Relaxed point defects in ThNd7Ru8O24 (Pmm2)

Each is one defect in a periodic cell, named by the atoms that it adds and removes. Nearby atoms may have rearranged, and its site needn't be the most stable one. Unless it was free, the lattice is the bulk crystal's, which may come from another functional.

One O vacancy (Nd14O47Ru16Th2, net moment 6.1 μB), relaxed in r2SCAN:
79
Lattice="7.445 -6.6645 0 0 6.6645 -9.6657 14.8901 13.329 -19.3316" pbc="T T T"
O 17.101 13.333 -25.456
O 14.888 14.973 -24.966
Ru 16.758 11.659 -24.165
Ru 20.449 11.657 -24.146
O 18.608 11.657 -23.347
O 20.821 10.008 -22.875
O 13.394 13.33 -22.926
O 16.375 13.336 -22.926
Nd 14.891 11.661 -21.825
Nd 14.873 15.007 -21.806
Nd 18.58 9.954 -21.715
Nd 11.182 13.32 -21.708
O 17.103 8.325 -20.573
O 20.105 8.351 -20.555
O 12.672 11.663 -20.583
O 17.166 11.666 -20.561
O 14.893 9.998 -20.098
O 14.892 13.325 -20.1
Ru 20.479 6.664 -19.326
Ru 13.038 9.987 -19.328
Ru 16.751 9.998 -19.332
Ru 9.301 13.327 -19.33
O 18.612 6.654 -18.565
O 11.167 10.007 -18.569
O 16.37 8.325 -18.075
O 8.909 11.671 -18.064
O 13.411 11.665 -18.072
O 13.433 8.387 -18.028
Th 14.896 6.689 -16.957
Nd 11.184 8.338 -16.865
Nd 14.89 10.009 -16.945
Nd 18.605 4.992 -16.845
O 9.667 6.666 -15.789
O 12.683 6.658 -15.803
O 9.667 9.995 -15.755
O 12.653 10.004 -15.729
O 14.892 5.03 -15.324
O 7.442 8.305 -15.3
Ru 9.327 4.995 -14.5
Ru 13.023 4.994 -14.507
Ru 9.315 8.332 -14.504
Ru 13.013 8.336 -14.496
O 11.177 4.992 -13.716
O 11.161 8.322 -13.715
O 8.952 6.666 -13.253
O 13.392 3.33 -13.247
O 16.376 3.326 -13.244
O 5.932 6.648 -13.221
Nd 7.492 4.996 -12.186
Nd 3.689 6.707 -12.064
Nd 7.428 8.32 -12.141
Nd 11.181 3.339 -12.027
O 12.66 1.636 -10.891
O 9.657 1.663 -10.909
O 9.687 5.001 -10.896
O 7.445 3.384 -10.444
O 7.443 6.61 -10.445
Ru 9.308 -0.001 -9.662
Ru 9.298 3.334 -9.669
Ru 5.583 3.429 -9.692
Ru 5.579 6.567 -9.687
O 11.17 -0.01 -8.906
O 3.725 3.338 -8.91
O 5.949 4.996 -8.485
O 5.989 1.582 -8.353
O 8.927 1.666 -8.413
O 1.48 5.002 -8.412
Th 7.441 -0.004 -7.274
Nd 7.443 3.321 -7.298
Nd 11.147 -1.674 -7.179
Nd 3.742 1.67 -7.197
O 5.219 -0.01 -6.093
O 2.231 3.331 -6.089
O 5.226 3.337 -6.104
O 7.436 -1.637 -5.612
Ru 1.87 1.673 -4.838
Ru 5.568 1.667 -4.828
O 3.715 1.686 -4.05
O 8.954 -3.333 -3.572
